Relaxed point defects in ZnLi4Ge2Te3S4 (C2)

Each is one defect in a periodic cell, named by the atoms that it adds and removes. Nearby atoms may have rearranged, and its site needn't be the most stable one. Unless it was free, the lattice is the bulk crystal's, which may come from another functional.

Zn in place of one S atom (Ge8Li16S15Te12Zn5, charge -4), loosely relaxed in r2SCAN+rVV10:
56
Lattice="0.6686 5.8523 -8.6767 0.6686 -5.8523 -8.6767 -12.8712 0 -0.0168" pbc="T T T"
Ge -6.324 -0.061 -14.682
Li -2.765 0.003 -14.514
S -8.167 -1.14 -14.036
Li -9.928 0.519 -13.884
Te -11.843 -1.412 -12.998
Zn -1.484 2.336 -13.027
Te -5.397 1.254 -12.625
Li -7.503 -2.724 -12.373
S -2.682 -1.469 -12.416
Li -7.433 3.283 -12.43
S -9.264 1.795 -11.957
Li -0.996 -0.056 -11.572
Ge -10.934 3.06 -11.262
Ge -11.034 -2.992 -11.102
Ge -4.263 -0.648 -10.769
Li -7.889 0.088 -10.68
S 0.063 -4.29 -10.578
Li -1.893 -2.825 -10.529
S -6.381 -1.836 -10.523
S 0.193 1.869 -10.484
Li -1.783 3.363 -10.177
Te -10.073 -1.246 -9.428
Te -3.858 2.027 -9.261
Te -10.194 4.6 -9.313
Zn -5.964 3.38 -8.813
Zn 0.639 -5.569 -8.674
Zn -12.001 0.446 -8.745
Zn -5.679 -2.834 -8.571
Te -1.244 -0.967 -8.623
Te -3.359 -4.107 -8.463
Te -7.861 1.557 -8.24
Te -7.789 -4.248 -7.828
Te -1.46 4.718 -7.787
Li -3.27 0.298 -7.324
S -11.75 -4.14 -6.98
Li -9.904 -2.587 -7.033
Li -9.646 3.214 -7.036
S -5.202 -1.206 -6.931
S -5.38 4.519 -6.865
S -11.498 1.704 -6.842
Ge -0.97 -2.983 -6.665
Ge -6.953 0.053 -6.327
Ge -0.482 2.855 -6.259
S -8.685 -1.102 -5.569
S -2.107 1.541 -5.601
Li -4.051 2.98 -5.477
Li -10.464 0.409 -5.068
Li -4.665 -2.474 -5.02
Te -12.447 -1.398 -4.577
Te -6.072 1.497 -4.414
Li -1.566 0.228 -3.721
S -3.318 -1.382 -3.449
S -9.982 1.696 -3.156
Ge -5.093 -0.112 -2.273
S -7.176 -1.267 -2.007
Li -8.846 0.333 -1.554

Zn in place of one S atom (Ge8Li16S15Te12Zn5, charge +1, atomic moments summing to 0.6 μB), loosely relaxed in r2SCAN+rVV10:
56
Lattice="0.6686 5.8523 -8.6767 0.6686 -5.8523 -8.6767 -12.8712 0 -0.0168" pbc="T T T"
Zn -1.601 0.947 -15.622
Ge -6.211 -0.058 -14.991
S -7.938 -1.125 -14.151
Li -3.356 -2.424 -13.76
Li -9.714 0.433 -13.839
Te -11.768 -1.335 -12.962
Te -5.34 1.484 -13.03
Li -7.471 -2.499 -12.263
Li -7.473 3.3 -12.291
Li -0.927 0.216 -11.963
S -9.285 1.757 -11.914
S -2.806 -1.167 -11.816
Ge -4.553 -0.06 -11.065
Ge -11.01 2.848 -11.103
Ge -10.985 -2.949 -11.025
S 0.114 -4.226 -10.505
S -6.267 -1.355 -10.463
Li -8.179 0.177 -10.494
S -6.331 4.499 -10.523
S 0.123 1.608 -10.361
Li -1.74 3.114 -10.328
Li -1.759 -2.671 -10.218
Te -10.122 -1.293 -9.266
Te -10.107 4.491 -9.337
Te -3.786 1.6 -9.224
Te -3.702 -4.149 -8.958
Li -3.789 4.691 -8.941
Zn -11.989 -5.521 -8.748
Zn -5.966 3.069 -8.669
Zn -5.791 -2.58 -8.514
Zn -12.154 0.238 -8.536
Te -7.959 1.537 -8.124
Te -7.782 -4.227 -8.048
Te -1.295 -1.32 -7.907
Te -1.196 4.58 -7.935
S -11.489 -4.22 -6.907
Li -9.716 -2.621 -6.904
Li -3.304 0.236 -6.904
Li -9.75 3.206 -6.92
S -5.184 4.462 -6.924
S -5.259 -1.214 -6.728
S -11.602 1.649 -6.734
Ge -0.558 -3.238 -6.245
Ge -7.053 0.039 -6.235
Ge -0.464 2.865 -6.062
S -8.74 -1.077 -5.385
S -2.273 1.838 -5.409
Li -10.597 0.367 -4.927
Li -4.375 -2.203 -4.764
Te -6.136 1.673 -4.465
Te 0.189 -1.563 -4.323
Li -1.715 0.404 -3.577
S -9.932 1.82 -3.161
S -3.523 -1.026 -2.915
Ge -5.383 0.168 -2.415
Li -8.84 0.221 -1.737

Zn in place of one S atom (Ge8Li16S15Te12Zn5, charge -3, atomic moments summing to 0.6 μB), loosely relaxed in r2SCAN+rVV10:
56
Lattice="0.6686 5.8523 -8.6767 0.6686 -5.8523 -8.6767 -12.8712 0 -0.0168" pbc="T T T"
Ge -6.314 -0.151 -15.138
Li -2.914 0.152 -14.792
S -8.07 -1.175 -14.223
Li -9.864 0.377 -13.892
Te -5.384 1.356 -13.248
Zn -1.895 2.383 -13.028
Te 0.977 -1.362 -12.946
Li -7.515 3.17 -12.554
Li -7.464 -2.559 -12.346
S -2.825 -1.38 -12.073
S -9.284 1.705 -11.996
Li -1.063 0.111 -11.594
Ge -10.959 2.955 -11.272
Ge -11.028 -2.976 -11.101
Ge -4.535 -0.199 -11.147
S -6.265 4.297 -10.839
Li -8.059 0.094 -10.601
S 0.088 -4.265 -10.538
S -6.249 -1.581 -10.459
S 0.198 1.796 -10.4
Li -1.855 -2.773 -10.284
Li -1.75 3.287 -10.181
Te -10.084 -1.274 -9.39
Te -10.117 4.572 -9.446
Te -3.655 1.586 -9.253
Zn -5.763 3.091 -8.944
Zn -12.147 -5.612 -8.717
Zn -12.009 0.413 -8.638
Zn -5.53 -2.732 -8.521
Te -3.321 -4.101 -8.384
Te -7.66 -4.31 -8.33
Te -7.836 1.552 -8.298
Te -1.147 -1.126 -8.235
Te -1.418 4.689 -7.817
Li -9.655 -2.75 -7.159
Li -9.67 3.194 -7.136
S -11.492 -4.259 -6.997
Li -3.219 0.116 -7.012
S -5.262 4.357 -7.016
S -11.517 1.736 -6.777
S -5.24 -1.261 -6.709
Ge -0.722 -3.213 -6.481
Ge -7.001 0.07 -6.342
Ge -0.499 2.891 -6.205
S -8.735 -1.129 -5.623
S -2.184 1.676 -5.475
Li -4.146 3.071 -5.24
Li -10.503 0.384 -5.057
Te -12.483 -1.437 -4.539
Te -6.199 1.513 -4.384
Li -5.349 -1.772 -4.31
Li -1.57 0.287 -3.65
S -9.957 1.797 -3.238
S -3.412 -1.132 -3.133
Ge -5.158 0.138 -2.106
Li -8.715 0.115 -1.977

Zn in place of one Te atom (Ge8Li16S16Te11Zn5, charge +2), loosely relaxed in r2SCAN+rVV10:
56
Lattice="0.6686 5.8523 -8.6767 0.6686 -5.8523 -8.6767 -12.8712 0 -0.0168" pbc="T T T"
Zn -11.516 0.024 -17.234
Li -2.75 0.29 -15.595
Ge -6.315 -0.087 -14.922
S -8.04 -1.226 -14.182
S -1.724 1.845 -14.108
Li -9.746 0.302 -13.704
Te 0.951 -1.312 -13.008
Te -5.538 1.489 -12.968
Li -7.446 -2.544 -12.324
Li -1.155 0.438 -12.305
Li -7.502 3.369 -12.3
S -2.909 -1.09 -11.918
S -9.282 1.777 -11.923
Ge -11.013 2.963 -11.282
Ge -11.034 -2.897 -11.212
Li -2.027 -3.079 -11.137
Ge -4.663 -0.082 -11.067
S 0.072 1.732 -10.658
S -6.386 -1.391 -10.49
S -6.314 4.523 -10.524
Li -8.052 0.344 -10.435
Li -1.891 3.139 -10.379
S 0.09 -4.116 -10.33
Te -10.159 4.509 -9.407
Te -3.71 -4.218 -9.301
Te -3.741 1.514 -9.255
Te -10.388 -1.348 -9.144
Zn -11.865 0.809 -8.882
Zn -5.762 3.167 -8.69
Zn -5.788 -2.71 -8.648
Zn 0.329 -2.733 -8.454
Te -7.813 1.596 -8.056
Te -7.834 -4.266 -8.026
Te -1.487 4.497 -8.018
Li -9.797 3.153 -7.021
S -5.224 4.546 -6.871
S -5.209 -1.365 -6.818
Li -3.544 0.375 -6.775
S -11.73 1.613 -6.79
S -11.703 -4.435 -6.729
Li -9.763 -2.9 -6.658
Ge -0.7 -2.979 -6.344
Ge -6.949 -0.07 -6.266
Ge -0.604 2.919 -6.192
S -8.723 -1.104 -5.484
S -2.268 1.802 -5.267
Li -10.431 0.467 -5.086
Li -4.141 3.382 -5.099
Li -4.205 -2.536 -4.962
Te -12.487 -1.382 -4.541
Te -6.104 1.515 -4.345
Li -1.619 0.23 -3.573
S -3.505 -1.131 -3.184
S -9.974 1.829 -3.182
Ge -5.247 -0.04 -2.407
Li -8.818 0.261 -1.716

Zn in place of one Te atom (Ge8Li16S16Te11Zn5, charge -2), loosely relaxed in r2SCAN+rVV10:
56
Lattice="0.6686 5.8523 -8.6767 0.6686 -5.8523 -8.6767 -12.8712 0 -0.0168" pbc="T T T"
Li -2.667 0.286 -15.65
Ge -6.266 -0.008 -14.975
S -7.995 -1.13 -14.218
S -1.543 1.786 -14.189
Li -9.766 0.43 -13.75
Te -5.47 1.585 -13.051
Te -11.866 -1.321 -12.997
Li -7.325 -2.52 -12.407
Li -1.052 0.486 -12.274
Li -7.799 3.331 -12.345
S -2.85 -1.091 -11.968
S -9.275 1.567 -11.721
Ge -4.58 0 -11.151
Ge -11.05 2.861 -11.17
Ge -10.991 -2.869 -11.056
S 0.189 -4.303 -10.629
S -6.262 -1.357 -10.58
S -6.357 4.488 -10.594
Li -1.722 -2.691 -10.525
S 0.072 1.582 -10.44
Li -1.758 3.132 -10.392
Li -8.133 0.156 -10.246
Te -3.653 -4.33 -9.43
Te -3.764 1.649 -9.356
Te -10.156 4.452 -9.273
Te -10.202 -1.286 -9.209
Zn -12.145 -5.659 -8.758
Zn -5.56 -2.673 -8.735
Zn -5.879 3.136 -8.708
Zn 0.599 0.261 -8.623
Te -1.341 -1.413 -8.182
Te -7.718 -4.144 -8.069
Te -1.4 4.562 -8.073
Te -7.752 1.466 -7.937
Li -3.176 0.256 -7.089
Li -9.884 -2.782 -6.977
S -4.865 -1.359 -7.007
Li -9.705 3.088 -7.011
S -11.662 -4.375 -6.909
S -5.209 4.565 -6.908
S -11.727 1.646 -6.791
Ge -6.951 -0.587 -6.258
Ge -0.44 -2.892 -6.209
Ge -0.555 2.976 -6.234
S -2.321 1.865 -5.51
Li -3.984 -2.56 -5.173
S -9.793 -1.236 -5.194
Li -4.203 3.315 -5.071
Li -10.692 0.801 -4.878
Zn -11.796 -1.985 -4.64
Te -6.133 1.354 -4.466
Li -1.905 0.544 -3.613
S -3.472 -1.208 -3.26
S -9.849 1.959 -3.079
Ge -5.26 -0.097 -2.527
Li -8.913 0.204 -1.691

Zn in place of one Te atom (Ge8Li16S16Te11Zn5, charge +1, atomic moments summing to 0.6 μB), loosely relaxed in r2SCAN+rVV10:
56
Lattice="0.6686 5.8523 -8.6767 0.6686 -5.8523 -8.6767 -12.8712 0 -0.0168" pbc="T T T"
Zn 1.298 0.017 -17.243
Li -2.735 0.316 -15.652
Ge -6.332 -0.032 -14.929
S -8.048 -1.179 -14.188
S -1.703 1.84 -14.143
Li -3.47 -2.404 -13.744
Li -9.804 0.318 -13.721
Te -5.517 1.532 -12.975
Te 0.956 -1.318 -12.934
Li -7.403 -2.551 -12.37
Li -1.146 0.432 -12.328
Li -7.487 3.318 -12.229
S -2.921 -1.069 -11.86
S -9.293 1.754 -11.908
Ge -11.023 2.958 -11.293
Li -1.947 -3.092 -11.193
Ge -10.866 -3.049 -11.185
Ge -4.687 -0.047 -11.053
S 0.046 1.755 -10.664
S -6.425 -1.352 -10.505
S -6.307 4.532 -10.499
Li -1.891 3.154 -10.354
S 0.048 -4.265 -10.321
Li -8.251 0.242 -10.343
Te -10.188 4.469 -9.382
Te -3.711 -4.184 -9.341
Te -3.749 1.541 -9.233
Te -10.443 -1.204 -9.022
Zn -11.906 0.896 -8.84
Zn -5.793 -2.698 -8.692
Zn -5.764 3.185 -8.651
Zn 0.362 -2.753 -8.566
Te -7.845 -4.236 -8.06
Te -7.809 1.599 -8.019
Te -1.496 4.467 -7.982
Li -9.836 3.121 -6.954
S -5.165 -1.36 -6.863
S -5.233 4.592 -6.852
S -11.697 -4.418 -6.778
Li -9.801 -2.812 -6.752
Li -3.579 0.453 -6.714
S -11.807 1.621 -6.731
Ge -0.697 -2.967 -6.428
Ge -6.919 -0.098 -6.269
Ge -0.629 2.974 -6.094
S -8.621 -1.199 -5.448
Li -10.373 0.361 -5.193
S -2.31 1.847 -5.187
Li -4.165 -2.533 -5.005
Te -12.472 -1.398 -4.572
Te -6.055 1.496 -4.378
Li -1.606 0.223 -3.553
S -9.799 1.699 -3.345
S -3.512 -1.155 -3.186
Ge -5.242 -0.037 -2.413
Li -8.849 0.221 -1.724

Zn in place of one Te atom (Ge8Li16S16Te11Zn5, charge -1, atomic moments summing to 0.7 μB), loosely relaxed in r2SCAN+rVV10:
56
Lattice="0.6686 5.8523 -8.6767 0.6686 -5.8523 -8.6767 -12.8712 0 -0.0168" pbc="T T T"
Li -2.626 0.31 -15.596
Ge -6.267 -0.036 -14.98
S -7.998 -1.15 -14.22
S -1.491 1.88 -14.182
Li -9.781 0.396 -13.772
Te -5.449 1.567 -13.062
Te 0.992 -1.352 -12.991
Li -7.403 -2.479 -12.358
Li -1.046 0.507 -12.306
Li -7.69 3.192 -12.264
S -2.846 -1.078 -11.959
S -9.27 1.51 -11.735
Ge -10.987 2.875 -11.228
Ge -11.028 -2.903 -11.064
Ge -4.588 -0.012 -11.14
S 0.146 -4.301 -10.597
S -6.284 -1.353 -10.556
S -6.338 4.473 -10.578
Li -1.737 -2.677 -10.508
S 0.09 1.649 -10.511
Li -1.781 3.144 -10.38
Li -8.199 0.086 -10.226
Te -3.66 -4.311 -9.397
Te -3.772 1.622 -9.316
Te -10.139 4.448 -9.308
Te -10.282 -1.317 -9.197
Zn -12.148 -5.668 -8.755
Zn -5.636 -2.704 -8.737
Zn 0.535 0.297 -8.687
Zn -5.823 3.164 -8.692
Te -1.428 -1.366 -8.155
Te -7.732 -4.217 -8.11
Te -1.391 4.558 -8.053
Te -7.835 1.556 -7.994
Li -9.817 -2.842 -7.022
Li -3.316 0.24 -6.993
Li -9.82 3.149 -7.002
S -11.649 -4.372 -6.918
S -5.096 -1.375 -6.92
S -5.186 4.558 -6.892
S -11.751 1.595 -6.796
Ge -7.035 -0.298 -6.279
Ge -0.38 -2.825 -6.245
Ge -0.573 2.939 -6.221
S -2.339 1.842 -5.482
S -9.473 -1.293 -5.216
Li -3.999 -2.552 -5.143
Li -4.178 3.334 -5.059
Li -10.432 0.786 -5.022
Zn -11.609 -1.983 -4.736
Te -6.184 1.404 -4.39
Li -1.831 0.498 -3.63
S -3.478 -1.188 -3.257
S -9.881 1.929 -3.088
Ge -5.248 -0.105 -2.484
Li -8.899 0.171 -1.749

Zn in place of one Ge atom (Ge7Li16S16Te12Zn5, charge -2), loosely relaxed in r2SCAN+rVV10:
56
Lattice="0.6686 5.8523 -8.6767 0.6686 -5.8523 -8.6767 -12.8712 0 -0.0168" pbc="T T T"
Li -2.624 0.176 -15.619
Ge -6.277 -0.062 -14.93
S -7.998 -1.19 -14.155
S -1.764 1.696 -14.133
Li -9.786 0.377 -13.769
Te 1.001 -1.409 -13.013
Te -5.48 1.505 -12.992
Li -7.47 -2.538 -12.274
Li -1.12 0.407 -12.347
Li -7.514 3.338 -12.321
S -2.887 -1.197 -11.872
S -9.237 1.761 -11.897
Ge -11.011 2.889 -11.193
Ge -11.031 -3.004 -11.111
Ge -4.589 -0.066 -11.092
S 0.148 1.559 -10.571
S -6.346 4.562 -10.551
S 0.116 -4.292 -10.511
S -6.334 -1.342 -10.487
Li -1.716 3.107 -10.499
Li -1.72 -2.666 -10.351
Li -8.228 0.201 -10.404
Te -3.704 -4.26 -9.289
Te -10.188 -1.354 -9.314
Te -3.751 1.632 -9.34
Te -10.144 4.444 -9.309
Zn -12.11 -5.612 -8.659
Zn 0.579 0.217 -8.694
Zn -5.786 3.19 -8.73
Zn -5.719 -2.681 -8.644
Te -1.348 -1.364 -8.065
Te -7.802 1.604 -8.07
Te -1.334 4.465 -8.099
Te -7.775 -4.233 -8.028
Li -3.227 0.201 -7.04
Li -9.792 3.13 -6.957
Li -9.89 -2.745 -6.944
S -5.211 4.513 -6.866
S -11.553 -4.41 -6.844
S -5.177 -1.292 -6.825
S -11.636 1.567 -6.845
Zn -0.564 -3.209 -6.292
Ge -6.949 -0.047 -6.272
Ge -0.503 2.848 -6.263
S -8.705 -1.129 -5.514
S -2.26 1.778 -5.471
Li -4.037 -2.569 -5.057
Li -4.051 3.319 -5.09
Li -10.565 0.345 -5.003
Te -12.521 -1.468 -4.405
Te -6.101 1.539 -4.351
Li -1.602 0.334 -3.658
S -3.507 -1.117 -3.216
S -9.926 1.781 -3.204
Ge -5.234 -0.026 -2.419
Li -8.92 0.223 -1.678

Zn in place of one Ge atom (Ge7Li16S16Te12Zn5, charge -1, atomic moments summing to 0.6 μB), loosely relaxed in r2SCAN+rVV10:
56
Lattice="0.6686 5.8523 -8.6767 0.6686 -5.8523 -8.6767 -12.8712 0 -0.0168" pbc="T T T"
Li -2.638 0.127 -15.634
Ge -6.266 -0.086 -14.91
S -7.997 -1.228 -14.181
S -1.799 1.694 -14.16
Li -9.772 0.331 -13.833
Te -11.856 -1.391 -13.039
Te -5.474 1.473 -12.957
Li -1.134 0.361 -12.38
Li -7.483 -2.548 -12.277
Li -7.505 3.341 -12.31
S -9.257 1.75 -11.983
S -2.848 -1.215 -11.759
Ge -11.038 2.849 -11.29
Ge -11.039 -2.976 -11.111
Ge -4.592 -0.092 -11.051
S 0.123 1.552 -10.618
S 0.098 -4.257 -10.516
S -6.344 -1.364 -10.475
Li -1.738 3.098 -10.493
S -6.31 4.543 -10.531
Li -8.225 0.209 -10.445
Li -1.721 -2.695 -10.212
Te -10.175 4.454 -9.462
Te -10.182 -1.335 -9.313
Te -3.726 1.598 -9.304
Te -3.736 -4.281 -9.244
Zn -12.129 -5.637 -8.715
Zn 0.654 0.287 -8.712
Zn -5.754 3.186 -8.692
Zn -5.757 -2.699 -8.627
Te -7.784 1.594 -8.096
Te -1.334 4.471 -8.122
Te -7.791 -4.264 -8.01
Te -1.301 -1.239 -7.901
Li -9.769 3.167 -7.061
S -11.537 -4.409 -6.907
Li -9.868 -2.73 -6.934
Li -3.313 0.246 -6.918
S -11.61 1.625 -6.87
S -5.2 -1.312 -6.811
S -5.195 4.485 -6.817
Zn -0.559 -3.362 -6.28
Ge -6.951 -0.036 -6.264
Ge -0.492 2.886 -6.269
S -8.704 -1.115 -5.498
S -2.242 1.822 -5.458
Li -4.078 -2.561 -5.027
Li -10.539 0.39 -5.048
Li -4.026 3.341 -5.01
Te 0.304 -1.431 -4.492
Te -6.095 1.539 -4.339
Li -1.634 0.378 -3.653
S -3.492 -1.108 -3.209
S -9.951 1.786 -3.196
Ge -5.227 -0.023 -2.42
Li -8.872 0.235 -1.707

Ge in place of one S atom (Ge9Li16S15Te12Zn4, charge -2), loosely relaxed in r2SCAN+rVV10:
56
Lattice="0.6686 5.8523 -8.6767 0.6686 -5.8523 -8.6767 -12.8712 0 -0.0168" pbc="T T T"
Li -2.478 0.197 -15.689
Ge -10.996 1.129 -15.487
Ge -6.165 -0.1 -14.951
S -7.832 -1.311 -14.207
S -1.831 1.833 -14.042
Te -11.697 -0.774 -13.71
Li -9.246 0.447 -13.67
Te -5.46 1.47 -12.985
Li -1.051 0.296 -12.411
Li -7.547 -2.621 -12.236
Li -7.45 3.345 -12.229
S -2.859 -1.203 -11.823
S -9.118 1.708 -11.735
Ge -11.253 -2.893 -11.342
Ge -4.615 -0.105 -11.055
Ge -10.987 2.73 -11.139
Li -1.692 2.964 -10.826
S -0.042 -4.369 -10.561
S 0.177 1.388 -10.57
S -6.393 -1.368 -10.493
S -6.333 4.581 -10.478
Li -1.735 -2.722 -10.294
Li -8.372 0.033 -10.162
Te -3.671 1.618 -9.38
Te -10.256 4.426 -9.366
Te -3.765 -4.207 -9.252
Te -10.274 -1.563 -9.098
Zn 0.496 -5.725 -8.843
Zn -5.684 3.189 -8.688
Zn -5.81 -2.664 -8.635
Zn -12.177 0.136 -8.622
Te -1.511 4.297 -8.408
Te -7.741 1.633 -8.053
Te -7.799 -4.275 -7.989
Te -1.438 -1.326 -7.936
Li -9.802 3.141 -7.007
S -5.206 -1.227 -6.855
Li -3.283 0.368 -6.899
S -5.053 4.544 -6.867
S -11.665 1.612 -6.85
Li -9.752 -2.776 -6.732
Ge -0.488 3.039 -6.414
Ge -0.608 -3.192 -6.248
Ge -6.96 0.005 -6.215
S -8.675 -1.101 -5.395
S -2.161 1.951 -5.436
Li -4.216 -2.459 -5.059
Li -10.543 0.429 -4.995
Li -4.026 3.345 -5.043
Te 0.318 -1.548 -4.336
Te -6.089 1.583 -4.31
Li -1.676 0.389 -3.686
S -3.557 -1.074 -3.255
S -9.993 1.77 -3.155
Ge -5.257 0.013 -2.39
Li -8.986 0.226 -1.702

Ge in place of one S atom (Ge9Li16S15Te12Zn4, charge -1, atomic moments summing to 0.6 μB), loosely relaxed in r2SCAN+rVV10:
56
Lattice="0.6686 5.8523 -8.6767 0.6686 -5.8523 -8.6767 -12.8712 0 -0.0168" pbc="T T T"
Li -2.499 0.19 -15.68
Ge -10.998 1.088 -15.404
Ge -6.17 -0.112 -14.953
S -7.847 -1.319 -14.217
S -1.825 1.819 -14.038
Te -11.743 -0.94 -13.589
Li -9.255 0.416 -13.626
Te -5.469 1.474 -12.996
Li -1.074 0.289 -12.404
Li -7.503 -2.585 -12.25
Li -7.461 3.355 -12.253
S -2.871 -1.209 -11.841
S -9.13 1.72 -11.729
Ge -11.117 -2.892 -11.176
Ge -4.621 -0.107 -11.075
Ge -10.992 2.752 -11.138
Li -1.711 2.951 -10.838
S 0.016 -4.245 -10.579
S 0.18 1.388 -10.586
S -6.386 -1.372 -10.486
S -6.323 4.57 -10.5
Li -1.782 -2.682 -10.29
Li -8.316 0.069 -10.182
Te -3.674 1.596 -9.389
Te -10.251 4.462 -9.388
Te -3.757 -4.214 -9.251
Te -10.255 -1.521 -9.085
Zn 0.518 -5.694 -8.819
Zn -5.686 3.179 -8.707
Zn -5.796 -2.665 -8.628
Zn 0.635 0.152 -8.622
Te -1.5 4.333 -8.427
Te -7.75 1.633 -8.056
Te -7.794 -4.285 -8.003
Te -1.424 -1.362 -7.923
Li -9.8 3.155 -7.043
Li -3.309 0.332 -6.918
S -11.664 1.613 -6.894
S -5.066 4.531 -6.881
S -5.225 -1.245 -6.834
Li -9.717 -2.831 -6.673
Ge -0.513 2.998 -6.464
Ge -0.607 -3.191 -6.213
Ge -6.968 0.01 -6.215
S -2.181 1.928 -5.482
S -8.714 -1.072 -5.413
Li -4.041 3.335 -5.057
Li -4.203 -2.455 -5.038
Li -10.595 0.421 -5.035
Te 0.306 -1.537 -4.326
Te -6.1 1.58 -4.306
Li -1.658 0.427 -3.696
S -3.524 -1.05 -3.249
S -10.004 1.813 -3.21
Ge -5.249 0.009 -2.395
Li -8.95 0.235 -1.724

Ge in place of one Te atom (Ge9Li16S16Te11Zn4, charge -2), loosely relaxed in r2SCAN+rVV10:
56
Lattice="0.6686 5.8523 -8.6767 0.6686 -5.8523 -8.6767 -12.8712 0 -0.0168" pbc="T T T"
Li -2.589 0.384 -15.709
Ge -6.211 -0.04 -15.019
S -7.986 -1.129 -14.275
S -1.508 1.665 -14.028
Li -9.805 0.365 -13.787
Te -11.812 -1.501 -13.093
Te -5.432 1.552 -13.082
Li -7.432 -2.513 -12.379
Li -7.582 3.232 -12.368
Li -0.953 0.313 -12.284
S -2.866 -1.101 -12.007
S -9.313 1.664 -11.862
Ge -10.95 -3.065 -11.157
Ge -4.574 -0.015 -11.149
Ge -11.063 2.786 -11.117
Li -1.376 -2.341 -10.56
S -6.369 4.282 -10.637
S 0.144 -4.276 -10.549
S -6.311 -1.306 -10.544
S 0.068 1.51 -10.497
Li -1.795 3.082 -10.491
Li -8.225 0.19 -10.31
Te -10.257 -1.378 -9.35
Te -3.743 1.532 -9.275
Te -10.197 4.45 -9.318
Te -3.13 -3.444 -8.936
Zn 0.258 -0.143 -8.783
Zn -12.18 -5.622 -8.691
Zn -5.832 3.127 -8.741
Zn -5.557 -2.5 -8.648
Te -7.582 -4.238 -8.208
Te -1.376 4.49 -8.114
Te -7.832 1.565 -7.984
Ge -1.695 -1.38 -7.816
Li -9.703 -2.81 -7.086
Li -9.893 3.041 -6.968
S -5.132 4.569 -6.974
S -11.62 -4.318 -6.851
S -11.828 1.397 -6.939
Li -3.442 0.234 -6.826
S -5.291 -1.265 -6.695
Ge -0.587 -2.999 -6.357
Ge -0.582 2.796 -6.313
Ge -7.029 -0.017 -6.098
S -8.813 -1.183 -5.508
S -2.348 1.833 -5.433
Li -3.899 -2.515 -5.066
Li -10.602 0.332 -5.08
Li -4.208 3.319 -5.107
Te 0.317 -1.495 -4.328
Te -6.137 1.491 -4.191
Li -1.745 0.338 -3.628
S -9.87 1.727 -3.27
S -3.507 -1.157 -3.173
Ge -5.185 -0.064 -2.051
Li -8.789 0.07 -1.792

Ge in place of one Te atom (Ge9Li16S16Te11Zn4, charge -1, atomic moments summing to 0.5 μB), loosely relaxed in r2SCAN+rVV10:
56
Lattice="0.6686 5.8523 -8.6767 0.6686 -5.8523 -8.6767 -12.8712 0 -0.0168" pbc="T T T"
Li -2.613 0.421 -15.666
Ge -6.223 -0.028 -15.019
S -7.997 -1.124 -14.288
S -1.542 1.753 -14.013
Li -9.803 0.354 -13.75
Te -5.496 1.566 -13.066
Te -11.841 -1.459 -13.019
Li -7.457 -2.485 -12.374
Li -1.018 0.341 -12.258
Li -7.599 3.264 -12.334
S -2.936 -1.062 -12.098
S -9.298 1.649 -11.824
Li -1.774 -2.987 -11.342
Ge -4.63 -0.02 -11.162
Ge -11.005 -3.06 -11.109
Ge -11.039 2.792 -11.113
S -6.332 4.33 -10.637
S 0.131 -4.343 -10.539
S -6.334 -1.322 -10.515
S 0.049 1.569 -10.503
Li -1.811 3.122 -10.438
Li -8.261 0.152 -10.256
Te -10.33 -1.39 -9.265
Te -3.741 1.529 -9.304
Te -10.179 4.45 -9.321
Te -3.124 -3.439 -8.992
Zn -5.826 3.147 -8.751
Zn -12.198 -5.678 -8.673
Zn 0.379 0.086 -8.727
Zn -5.558 -2.477 -8.614
Te -7.569 -4.214 -8.201
Ge -1.466 -1.536 -8.071
Te -7.796 1.56 -7.976
Te -1.422 4.48 -8.047
Li -9.694 -2.836 -7.027
Li -9.848 3.055 -6.981
S -5.14 4.604 -7
Li -3.36 0.258 -6.888
S -11.819 1.456 -6.867
S -11.635 -4.361 -6.838
S -5.205 -1.251 -6.672
Ge -0.55 -3.022 -6.322
Ge -0.586 2.847 -6.225
Ge -6.965 -0.002 -6.09
S -8.749 -1.17 -5.508
S -2.328 1.805 -5.324
Li -4.266 3.312 -5.181
Li -10.503 0.382 -5.062
Li -3.992 -2.501 -4.923
Te -12.449 -1.502 -4.395
Te -6.144 1.518 -4.168
Li -1.603 0.19 -3.653
S -9.892 1.779 -3.215
S -3.479 -1.089 -3.104
Ge -5.185 -0.001 -2.024
Li -8.775 0.11 -1.787

Ge in place of one Li atom (Ge9Li15S16Te12Zn4, charge +3), loosely relaxed in r2SCAN+rVV10:
56
Lattice="0.6686 5.8523 -8.6767 0.6686 -5.8523 -8.6767 -12.8712 0 -0.0168" pbc="T T T"
Li -2.66 0.225 -15.609
Ge -6.265 -0.072 -14.81
S -1.368 1.726 -14.19
S -8.074 -1.072 -14.15
Li -9.849 0.407 -13.683
Te 0.976 -1.389 -12.977
Te -5.377 1.576 -13.026
Li -7.481 -2.501 -12.353
Li -7.542 3.166 -12.287
Li -1.045 0.42 -12.23
S -2.834 -1.118 -11.905
S -9.345 1.691 -11.803
Ge -11.043 -3.08 -11.218
Ge -4.541 -0.018 -11.101
Ge -11.04 2.848 -11.028
S -6.296 -1.329 -10.611
S 0.13 -4.285 -10.464
Li -1.792 -2.729 -10.452
S 0.068 1.604 -10.457
S -6.403 4.437 -10.519
Li -8.038 0.279 -10.395
Li -1.802 3.181 -10.304
Te -3.753 -4.365 -9.376
Te -10.214 -1.269 -9.396
Te -3.767 1.581 -9.235
Te -10.099 4.438 -9.233
Zn -5.606 -2.609 -8.834
Zn -12.081 -5.662 -8.717
Zn -5.818 3.128 -8.66
Zn 0.506 0.371 -8.563
Te -7.683 -4.302 -8.205
Te -1.386 -1.342 -8.065
Te -7.886 1.56 -8.023
Te -1.289 4.596 -7.989
Ge -9.586 -2.777 -7.39
S -11.401 -4.095 -6.861
S -5.19 -1.447 -6.88
Li -3.357 0.211 -6.889
S -11.691 1.593 -6.757
Li -9.827 3.125 -6.83
S -5.252 4.537 -6.848
Ge -6.93 -0.176 -6.4
Ge -0.451 -2.807 -6.197
Ge -0.58 2.872 -6.201
S -8.816 -1.423 -5.714
S -2.337 1.817 -5.433
Li -3.895 -2.621 -5.113
Li -10.517 0.341 -5.079
Li -4.184 3.303 -5.017
Te -6.276 1.316 -4.375
Te -12.519 -1.349 -4.229
Li -1.803 0.402 -3.581
S -3.53 -1.229 -3.23
S -9.901 1.775 -3.248
Ge -5.297 -0.194 -2.464
Li -8.955 0.102 -1.86
